Relaxed crystal structures

Y2FeSnO7 (Imma), relaxed in r2SCAN+U:
{"group": "Imma", "cell": {"a": 7.237, "b": 7.222, "c": 10.194}, "sites": [["Y", "4a", 0, 0, 0], ["Y", "4c", 0.25, 0.25, 0.25], ["Fe", "4d", 0.25, 0.25, 0.75], ["Sn", "4b", 0, 0, 0.5], ["O", "4e", 0, 0.25, 0.1239], ["O", "4e", 0, 0.25, 0.4063], ["O", "4e", 0, 0.25, 0.8211], ["O", "16j", 0.217, 0.0463, 0.625]]}

Y2FeSnO7 (C2/m), relaxed in r2SCAN+U:
{"group": "C2/m", "cell": {"a": 12.565, "b": 7.201, "c": 7.251, "beta": 125.79}, "sites": [["Y", "2a", 0, 0, 0], ["Y", "2c", 0, 0, 0.5], ["Y", "4e", 0.25, 0.25, 0], ["Fe", "2b", 0, 0.5, 0], ["Fe", "2d", 0, 0.5, 0.5], ["Sn", "4f", 0.25, 0.25, 0.5], ["O", "4i", 0.1257, 0, 0.8737], ["O", "4i", 0.156, 0, 0.4146], ["O", "4i", 0.4278, 0, 0.1851], ["O", "8j", 0.1284, 0.2905, 0.1583], ["O", "8j", 0.1207, 0.3034, 0.5829]]}

FeTi2MoO7 (P-1), relaxed in r2SCAN+U:
{"group": "P-1", "cell": {"a": 5.706, "b": 7.129, "c": 6.998, "alpha": 64.29, "beta": 104.51, "gamma": 108.7}, "sites": [["Ti", "2i", 0.2204, 0.1051, 0.1193], ["Ti", "2i", 0.2241, 0.5907, 0.1263], ["Mo", "2i", 0.6883, 0.2365, 0.4249], ["Fe", "2i", 0.6926, 0.7463, 0.3902], ["O", "2i", 0.0968, 0.8482, 0.0345], ["O", "2i", 0.5643, 0.7423, 0.0906], ["O", "2i", 0.8723, 0.4141, 0.1539], ["O", "2i", 0.3317, 0.3116, 0.2514], ["O", "2i", 0.5162, 0.9876, 0.3203], ["O", "2i", 0.0527, 0.8887, 0.3888], ["O", "2i", 0.2778, 0.5608, 0.4347]]}

FeTi2VO7 (P-1), relaxed in r2SCAN+U:
{"group": "P-1", "cell": {"a": 5.628, "b": 7.079, "c": 6.824, "alpha": 64.26, "beta": 104.05, "gamma": 109.03}, "sites": [["Ti", "2i", 0.2207, 0.0934, 0.1404], ["Ti", "2i", 0.2226, 0.6001, 0.1238], ["V", "2i", 0.6868, 0.2384, 0.4141], ["Fe", "2i", 0.6958, 0.7447, 0.4001], ["O", "2i", 0.0983, 0.8498, 0.0284], ["O", "2i", 0.5748, 0.7405, 0.1045], ["O", "2i", 0.8665, 0.4152, 0.1576], ["O", "2i", 0.3275, 0.3066, 0.2681], ["O", "2i", 0.518, 0.9848, 0.3256], ["O", "2i", 0.0403, 0.8806, 0.3906], ["O", "2i", 0.2864, 0.5666, 0.4404]]}

FeTi2VO7 (P-1), relaxed in r2SCAN+U:
{"group": "P-1", "cell": {"a": 5.563, "b": 7.077, "c": 6.923, "alpha": 63.94, "beta": 104.3, "gamma": 108.83}, "sites": [["Ti", "2i", 0.2195, 0.0939, 0.1347], ["Ti", "2i", 0.2272, 0.5956, 0.1262], ["Fe", "2i", 0.7011, 0.2414, 0.4091], ["V", "2i", 0.6805, 0.7416, 0.4056], ["O", "2i", 0.1021, 0.8499, 0.0294], ["O", "2i", 0.5795, 0.7387, 0.103], ["O", "2i", 0.863, 0.419, 0.1518], ["O", "2i", 0.3231, 0.3005, 0.27], ["O", "2i", 0.5197, 0.9804, 0.3246], ["O", "2i", 0.0302, 0.8749, 0.3854], ["O", "2i", 0.2927, 0.5647, 0.4368]]}

FeNbV2O7 (P-1), relaxed in r2SCAN+U:
{"group": "P-1", "cell": {"a": 5.606, "b": 7.185, "c": 6.984, "alpha": 64.22, "beta": 103.84, "gamma": 109}, "sites": [["Nb", "2i", 0.2278, 0.1063, 0.1303], ["V", "2i", 0.2096, 0.5827, 0.134], ["Fe", "2i", 0.7159, 0.2471, 0.4115], ["V", "2i", 0.6722, 0.7347, 0.4055], ["O", "2i", 0.1006, 0.8546, 0.0249], ["O", "2i", 0.5787, 0.7371, 0.1059], ["O", "2i", 0.858, 0.4196, 0.1537], ["O", "2i", 0.3245, 0.2977, 0.2772], ["O", "2i", 0.5162, 0.9781, 0.3248], ["O", "2i", 0.0235, 0.8721, 0.3839], ["O", "2i", 0.2924, 0.5628, 0.441]]}

FeTi2VO7 (P21/c), relaxed in r2SCAN+U:
{"group": "P2_1/a", "cell": {"a": 7.045, "b": 5.042, "c": 14.472, "beta": 116.83}, "sites": [["Ti", "4e", 0.1401, 0.2559, 0.0441], ["Fe", "4e", 0.7173, 0.7395, 0.2163], ["V", "4e", 0.9591, 0.2473, 0.3164], ["Ti", "4e", 0.2091, 0.7442, 0.4123], ["O", "4e", 0.3654, 0.4244, 0.0303], ["O", "4e", 0.5628, 0.9237, 0.0918], ["O", "4e", 0.7821, 0.3909, 0.1812], ["O", "4e", 0.0084, 0.8981, 0.2634], ["O", "4e", 0.2162, 0.4402, 0.3261], ["O", "4e", 0.4262, 0.9044, 0.3847], ["O", "4e", 0.6497, 0.4146, 0.4576]]}

FeTi2VO7 (Cc), relaxed in r2SCAN+U:
{"group": "Cc", "cell": {"a": 14.549, "b": 5.255, "c": 7.1, "beta": 117.42}, "sites": [["Ti", "4a", 0.0257, 0.103, 0.077], ["Fe", "4a", 0.0446, 0.6235, 0.2334], ["V", "4a", 0.2421, 0.5002, 0.6973], ["Ti", "4a", 0.2934, -0.0172, 0.9443], ["O", "4a", -0.0111, -0.0413, 0.3017], ["O", "4a", 0.0978, 0.5943, 0.5573], ["O", "4a", 0.1455, 0.113, 0.7218], ["O", "4a", 0.2318, 0.6624, -0.0554], ["O", "4a", 0.2866, 0.1744, 0.17], ["O", "4a", 0.3378, 0.6956, 0.3658], ["O", "4a", 0.4312, 0.1211, 0.5859]]}

FeTi2VO7 (Cc), relaxed in r2SCAN+U:
{"group": "Cc", "cell": {"a": 12.205, "b": 4.98, "c": 7.416, "beta": 94.65}, "sites": [["Ti", "4a", 0.0257, -0.0093, 0.949], ["Fe", "4a", 0.0882, 0.4963, 0.7442], ["V", "4a", 0.2568, 0.5083, 0.5191], ["Ti", "4a", 0.3191, 0.0036, 0.3289], ["O", "4a", 0.0336, 0.1404, 0.6814], ["O", "4a", 0.1043, 0.6681, 0.5136], ["O", "4a", 0.1749, 0.1951, 0.3917], ["O", "4a", 0.2461, 0.6698, 0.2627], ["O", "4a", 0.313, 0.1488, 0.0973], ["O", "4a", 0.3872, 0.672, 0.9524], ["O", "4a", 0.4595, 0.1722, 0.8306]]}
